Relaxed structures: I4/mmm NbGa3(112) on Pnma LaRhO3(110)

2 cells of NbGa3(112) on 1 of LaRhO3(110), with [1-10] along [001]; the film is strained by +3.2% and −4.5% in the plane and +1.1% along its normal. The learned potential PET-MAD placed the film on the substrate, for up to three pairs of terminations. DFT then relaxed up to 6 Å on each side of the interface, with the rest of the substrate held and the rest of the film rigid, and the same atoms of each slab alone.

The interface (36 Ga, 20 La, 12 Nb, 60 O and 20 Rh atoms), relaxed in r2SCAN+rVV10:
148
Lattice="5.5137 0 0 0 9.7387 0 0 0 50.4" pbc="T T F"
O 1.539 5.68 7.359
Rh 0.21 6.913 7.356
O 0.368 8.795 7.524
La 5.509 3.323 7.745
O 4.051 1.091 7.964
O 1.341 1.518 7.951
O 3.324 3.775 8.005
La 2.811 8.91 8.143
O 4.046 6.736 8.244
Rh 0.072 0.422 8.981
Rh 2.7 5.397 8.957
O 1.062 4.32 9.638
La 2.741 2.343 9.834
O 2.105 7.171 9.937
O 1.748 0.129 10.165
O 5.099 2.085 10.151
O 4.41 8.938 10.194
La 5.365 6.788 10.425
O 3.853 4.762 10.601
Rh 0.015 3.713 11.306
Rh 2.739 8.556 11.307
O 1.68 2.713 11.996
La 0.083 0.633 12.178
O 0.537 5.375 12.353
O 3.834 7.25 12.46
O 1.078 8.216 12.458
O 3.294 0.352 12.565
La 2.84 5.094 12.74
O 4.436 3.012 12.918
Rh 2.757 2.023 13.616
Rh 0 6.893 13.616
O 1.078 1.034 14.314
La 2.674 8.691 14.493
O 2.22 3.695 14.668
O 4.436 5.569 14.775
O 1.679 6.535 14.773
O 4.977 8.41 14.88
La 5.431 3.414 15.055
O 3.834 1.332 15.233
Rh 0 0.343 15.931
Rh 2.757 5.212 15.931
O 1.679 9.093 16.629
La 0.083 7.011 16.808
O 0.537 2.014 16.983
O 3.834 3.889 17.089
O 1.078 4.855 17.088
O 3.294 6.73 17.194
La 2.84 1.734 17.37
O 4.436 9.39 17.548
Rh 0 3.532 18.246
Rh 2.757 8.401 18.246
O 1.078 7.412 18.944
La 2.674 5.33 19.122
O 2.22 0.334 19.298
O 4.436 2.209 19.404
O 1.679 3.175 19.403
O 4.977 5.05 19.509
La 5.431 0.053 19.684
O 3.834 7.71 19.863
Rh 2.757 1.852 20.561
Rh 0 6.721 20.561
O 1.679 5.732 21.259
La 0.083 3.65 21.437
O 0.537 8.392 21.612
O 3.834 0.529 21.719
O 1.078 1.495 21.718
O 3.294 3.369 21.824
La 2.84 8.112 21.999
O 4.436 6.03 22.178
Rh 0 0.172 22.876
Rh 2.757 5.041 22.876
O 1.078 4.052 23.574
La 2.674 1.97 23.752
O 2.22 6.712 23.927
O 4.436 8.587 24.034
O 1.679 9.553 24.032
O 4.968 1.626 24.172
La 5.414 6.421 24.32
O 3.831 4.365 24.466
Rh 5.481 3.337 25.125
Rh 2.753 8.236 25.164
O 1.537 2.267 25.947
La 0.066 0.232 26.177
O 1.05 7.819 26.229
O 0.41 4.905 26.379
O 3.803 6.962 26.384
O 3.238 9.738 26.484
O 4.299 2.719 26.611
La 2.76 4.852 26.581
Rh 2.762 1.753 27.548
Rh 0.011 6.624 27.528
La 2.728 8.304 28.299
La 0.012 3.192 28.449
O 1.312 0.86 28.536
O 2.369 3.498 28.472
O 1.699 6.192 28.48
O 5.223 8.334 28.464
O 4.519 5.643 29.045
O 4.053 1.237 29.087
Rh 1.741 4.904 30.189
Ga 5.407 8.471 30.356
Ga 1.457 0.926 30.549
Nb 4.382 5.837 30.945
Nb 4.196 1.074 31.059
Ga 2.99 3.34 31.407
Ga 3.138 8.445 31.44
Ga 0.193 3.405 31.461
Ga 1.384 6.801 31.517
Nb 1.615 4.63 33.508
Ga 4.36 4.599 33.504
Ga 4.491 9.441 33.471
Ga 0.297 2.092 33.612
Ga 3.019 2.108 33.618
Ga 3.067 7.016 33.648
Ga 0.213 7.073 33.695
Nb 1.71 9.456 33.672
Ga 1.625 3.266 35.844
Ga 0.246 0.836 35.924
Ga 3.027 0.83 35.912
Nb 4.381 3.283 35.872
Ga 0.259 5.691 35.908
Ga 3.02 5.696 35.931
Ga 1.657 8.139 35.907
Nb 4.408 8.14 35.894
Nb 1.634 1.95 38.2
Ga 4.39 1.954 38.202
Ga 0.264 4.386 38.199
Ga 3.008 4.385 38.2
Nb 1.634 6.819 38.2
Ga 4.39 6.824 38.202
Ga 0.264 9.255 38.199
Ga 3.008 9.255 38.2
Nb 4.393 0.601 40.504
Ga 1.638 0.673 40.486
Ga 0.228 3.048 40.521
Ga 3.052 3.048 40.525
Ga 1.638 5.543 40.486
Nb 4.393 5.47 40.504
Ga 0.228 7.918 40.521
Ga 3.052 7.917 40.525
Nb 1.639 4.154 42.664
Nb 1.639 9.023 42.664
Ga 0.326 1.695 42.827
Ga 2.944 1.688 42.837
Ga 0.326 6.564 42.827
Ga 2.944 6.558 42.837
Ga 4.392 4.133 43.098
Ga 4.392 9.003 43.098

The strained slab of I4/mmm NbGa3(112) alone (36 Ga and 12 Nb atoms), relaxed in r2SCAN+rVV10:
48
Lattice="5.5137 0 0 0 9.7387 0 0 0 25.6" pbc="T T F"
Ga 1.647 0.954 6.754
Ga 1.647 5.823 6.753
Ga 0.205 3.411 7.035
Ga 3.089 3.411 7.035
Ga 0.205 8.28 7.035
Ga 3.089 8.281 7.035
Nb 4.404 0.951 7.144
Nb 4.404 5.82 7.144
Ga 0.289 2.047 9.326
Ga 3.003 2.047 9.325
Ga 4.403 4.424 9.338
Nb 1.646 4.501 9.32
Ga 0.289 6.917 9.326
Ga 3.002 6.917 9.325
Ga 4.403 9.293 9.337
Nb 1.646 9.37 9.32
Ga 0.26 0.741 11.639
Ga 3.033 0.741 11.64
Ga 1.646 3.173 11.619
Ga 0.26 5.61 11.639
Ga 3.033 5.61 11.64
Ga 1.646 8.042 11.618
Nb 4.403 3.175 11.669
Nb 4.403 8.044 11.669
Nb 1.645 1.849 13.943
Ga 4.402 1.854 13.945
Ga 0.275 4.285 13.943
Ga 3.019 4.285 13.943
Nb 1.645 6.719 13.943
Ga 4.402 6.723 13.945
Ga 0.275 9.155 13.943
Ga 3.019 9.154 13.943
Nb 4.404 0.5 16.247
Ga 1.65 0.573 16.229
Ga 1.65 5.443 16.229
Nb 4.404 5.37 16.247
Ga 0.239 2.948 16.264
Ga 3.063 2.947 16.268
Ga 0.239 7.818 16.264
Ga 3.063 7.817 16.268
Nb 1.65 4.054 18.408
Nb 1.65 8.923 18.408
Ga 0.337 1.595 18.57
Ga 2.955 1.588 18.58
Ga 0.337 6.464 18.57
Ga 2.955 6.458 18.58
Ga 4.403 4.033 18.841
Ga 4.403 8.903 18.841
